Relaxed surfaces of La2NiOsO6 (P21/c)

Miller indices refer to the conventional cell with roughly a = 5.6 Å, b = 5.6 Å, c = 9.7 Å, beta = 125.2°. A slab's termination, or an adsorbate's site, needn't be the most stable one. Unless it was free, the lattice is the bulk crystal's, which may come from another functional.

A (11-3) slab (16 La, 8 Ni, 48 O and 8 Os atoms), relaxed in r2SCAN:
80
Lattice="7.9205 0 0 -0.0608 11.1711 0 0 0 27.2665" pbc="T T F"
O 0.042 4.108 8.123
O 7.469 6.919 8.215
O 3.679 4.586 8.448
O 0.021 1.1 8.515
La 5.786 5.232 8.99
O 5.831 2.717 9.066
La 1.73 5.458 9.208
Os 7.743 2.791 9.442
O 5.711 8.868 9.372
Ni 3.861 2.969 9.546
Os 7.615 8.231 9.469
O 1.802 7.821 9.588
La 6 0.115 9.69
Ni 3.789 8.286 9.688
La 1.803 0.237 9.788
O 1.771 2.787 9.941
O 3.982 1.13 10.316
O 4.395 6.649 10.53
O 0.052 9.958 10.559
O 7.411 4.395 10.66
O 3.33 9.712 10.878
O 7.402 1.584 11.075
O 4.292 3.912 11.216
O 7.647 7.348 11.217
O 1.979 5.608 11.678
Os 3.833 0.04 12.131
La 5.63 8.219 12.122
La 1.735 8.274 12.101
O 5.752 10.631 12.144
O 1.825 0.546 12.219
Os 3.921 5.604 12.192
Ni 7.887 5.583 12.251
Ni 7.713 11.162 12.269
La 2.218 2.943 12.391
La 6.136 3.027 12.514
O 5.868 5.618 12.774
O 4.289 1.639 13.307
O 3.521 7.238 13.321
O 0.206 9.534 13.429
O 0.34 3.972 13.462
O 3.582 4.49 13.838
O 3.449 10.053 13.804
O 0.267 6.786 13.946
O 7.481 1.214 13.959
O 5.841 8.407 14.493
La 5.573 10.998 14.753
La 1.57 11.082 14.875
O 2.024 2.308 15.048
Ni 3.996 2.862 14.997
Ni 3.822 8.441 15.016
Os 0.017 2.813 15.136
O 5.957 3.393 15.123
La 6.079 5.805 15.144
Os 7.788 8.421 15.075
La 2.053 5.75 15.165
O 1.809 8.417 15.588
O 4.062 6.676 16.05
O 7.417 10.112 16.05
O 4.368 1.269 16.191
O 0.458 4.312 16.389
O 4.298 9.63 16.606
O 3.737 4.067 16.708
O 7.314 7.375 16.737
O 7.788 1.723 16.951
O 2.078 0.067 17.326
La 2.046 2.617 17.479
La 5.77 2.738 17.576
Ni 0 5.739 17.578
O 1.986 6.203 17.679
Ni 7.848 11.055 17.721
Os 4.027 0.062 17.825
Os 4.094 5.794 17.798
O 5.998 5.156 17.895
La 2.058 8.567 18.058
O 5.939 0.137 18.2
La 5.923 8.792 18.276
O 3.828 1.754 18.751
O 0.109 9.439 18.819
O 4.24 7.105 19.052
O 3.747 9.917 19.144

A (10-2) slab (12 La, 6 Ni, 36 O and 6 Os atoms), relaxed in r2SCAN:
60
Lattice="5.5763 0 0 0 9.6799 0 0 0 29.387" pbc="T T F"
Ni 2.661 1.401 8.346
O 3.095 9.324 8.472
O 5.514 4.507 8.722
O 0.889 1.704 8.93
La 0.002 9.133 8.904
O 1.626 7.019 9.106
La 3.118 4.994 9.151
O 3.71 2.57 9.323
O 4.408 7.067 9.415
Os 5.527 3.167 10.016
Os 2.87 8.117 10.094
O 1.649 4.108 10.807
O 1.184 9.089 10.839
O 4.443 4.435 11.249
La 0.312 6.33 11.201
O 3.951 9.32 11.227
La 2.482 1.631 11.286
O 0.019 1.933 11.645
O 2.747 6.749 11.613
Ni 0.004 0.031 12.389
Ni 2.787 4.841 12.409
O 5.557 7.775 13.13
O 2.813 2.953 13.214
O 1.698 0.411 13.538
O 1.096 5.24 13.505
La 5.27 3.252 13.594
La 3.101 8.082 13.576
O 4.405 0.643 13.998
O 3.952 5.498 13.972
Os 2.791 1.618 14.728
Os 0.003 6.484 14.659
O 1.164 2.604 15.415
O 1.617 7.459 15.389
La 0.313 0.02 15.811
La 2.482 4.85 15.793
O 4.487 7.691 15.849
O 3.884 2.862 15.882
O 0.025 5.149 16.174
O 2.769 0.327 16.257
Ni 5.575 3.261 16.978
Ni 2.792 8.071 16.998
O 2.807 6.169 17.742
O 5.535 1.353 17.774
O 1.655 3.667 18.138
La 5.271 6.471 18.101
La 3.1 1.772 18.186
O 1.163 8.462 18.16
O 3.972 8.693 18.548
O 4.437 3.994 18.58
Os 0.082 9.665 19.293
Os 2.739 4.935 19.371
O 1.62 1.035 19.972
O 0.922 5.532 20.064
La 0.33 3.108 20.236
O 4.414 1.083 20.281
O 3.677 6.398 20.457
La 2.79 8.649 20.483
O 2.726 3.595 20.665
O 0.306 8.458 20.916
Ni 5.449 6.701 21.041

A (111) slab (16 La, 8 Ni, 48 O and 8 Os atoms, net moment 8 μB), relaxed in r2SCAN:
80
Lattice="7.9205 0 0 0.0765 11.1821 0 0 0 26.3937" pbc="T T F"
O 3.811 3.89 7.999
O 7.844 7.529 8.002
O 3.856 9.465 7.986
O 0.06 1.915 8.171
O 5.974 11.044 8.679
Os 3.976 5.527 8.922
La 1.874 8.448 8.896
La 5.971 8.477 8.853
O 5.93 5.251 9.02
Ni 7.892 5.851 9.014
Os 4.066 11.117 8.952
Ni 7.848 0.211 9.127
La 2.028 2.69 9.098
La 6.111 2.807 9.099
O 2.055 5.975 9.067
O 2.092 11.18 9.335
O 4.16 1.626 9.982
O 4.328 7.167 10.065
O 7.756 9.527 10.117
O 0.301 4.007 10.17
O 3.669 4.417 10.71
O 7.621 6.756 10.741
O 4.287 9.991 10.746
O 7.51 1.158 10.798
O 1.998 8.357 11.284
La 1.834 5.701 11.637
O 1.918 2.269 11.693
La 5.703 5.684 11.699
Ni 3.902 2.754 11.784
Os 7.89 2.796 11.799
O 5.917 3.275 11.827
Ni 3.992 8.34 11.801
Os 7.974 8.392 11.801
La 2.29 11.059 11.864
La 6.139 10.927 11.998
O 5.997 8.331 12.277
O 4.25 1.039 12.92
O 0.322 4.393 12.938
O 3.638 6.624 12.93
O 0.408 10.004 12.926
O 7.543 1.671 13.474
O 3.542 3.889 13.468
O 0.311 7.269 13.464
O 3.628 9.499 13.456
O 5.873 5.562 14.117
La 5.731 2.966 14.395
La 1.659 2.834 14.529
Os 3.896 5.5 14.593
Ni 7.878 5.553 14.593
O 5.953 10.618 14.567
Os 3.98 11.097 14.594
Ni 7.968 11.138 14.61
O 1.955 0.441 14.7
La 6.167 8.209 14.695
La 2.116 8.192 14.757
O 1.951 5.536 15.11
O 4.283 1.552 15.596
O 7.583 3.902 15.647
O 4.248 7.137 15.653
O 0.28 9.476 15.684
O 3.649 9.886 16.224
O 4.114 4.366 16.277
O 7.542 6.726 16.328
O 7.633 1.084 16.411
O 1.857 2.713 17.059
La 1.845 0.021 17.296
Ni 3.945 2.5 17.267
O 1.894 7.918 17.327
La 5.759 11.086 17.295
Os 7.804 2.776 17.442
Ni 3.978 8.042 17.379
O 5.94 8.642 17.374
La 2.076 5.445 17.497
La 5.899 5.416 17.541
Os 7.894 8.366 17.472
O 5.896 2.849 17.715
O 3.813 0.795 18.223
O 0.094 4.427 18.407
O 4.026 6.364 18.391
O 0.139 10.003 18.395

A (100) slab (12 La, 6 Ni, 36 O and 6 Os atoms), relaxed in r2SCAN:
60
Lattice="5.5763 0 0 0 9.6928 0 0 0 29.3688" pbc="T T F"
Ni 2.603 4.631 8.409
O 0.924 4.02 8.471
O 1.74 8.682 8.695
La 2.376 1.361 9.01
O 3.821 3.337 8.983
La 0.238 6.731 9.092
O 4.462 8.517 9.2
O 0.061 1.387 9.341
O 3.213 6.163 9.257
Os 5.547 3.233 9.992
Os 2.832 7.953 10.114
O 0.003 5.083 10.832
O 2.745 0.148 10.922
O 1.635 2.816 11.132
O 1.098 7.639 11.229
La 5.303 9.679 11.23
La 3.149 4.718 11.356
O 4.513 2.511 11.619
O 3.861 7.278 11.704
Ni 2.817 1.569 12.394
Ni 5.566 6.407 12.422
O 1.113 0.664 13.155
O 1.691 5.457 13.151
O 3.974 0.292 13.516
La 0.337 3.194 13.489
O 4.425 5.098 13.543
La 2.467 8.079 13.494
O 2.782 2.913 13.922
O 0.031 7.752 13.969
Os 2.795 4.782 14.695
Os 0.007 9.638 14.673
O 5.57 1.815 15.447
O 2.819 6.668 15.4
O 1.637 9.322 15.826
La 3.125 1.534 15.88
O 1.186 4.436 15.853
La 5.255 6.342 15.874
O 3.902 4.064 16.213
O 4.479 8.963 16.218
Ni 2.778 8.013 16.947
Ni 0.029 3.159 16.975
O 1.073 7.143 17.664
O 1.725 2.217 17.75
La 0.36 0.009 18.012
La 2.515 4.741 18.139
O 3.886 6.781 18.14
O 4.424 1.911 18.236
O 5.533 4.579 18.446
O 2.791 9.338 18.537
Os 0.044 6.467 19.254
Os 2.758 1.495 19.377
O 2.849 3.34 20.028
O 0.424 8.257 20.112
O 1.674 5.904 20.168
La 3.026 7.689 20.277
O 1.033 1.39 20.386
La 5.165 3.366 20.359
O 4.528 5.739 20.674
O 3.712 0.708 20.897
Ni 5.391 0.096 20.96
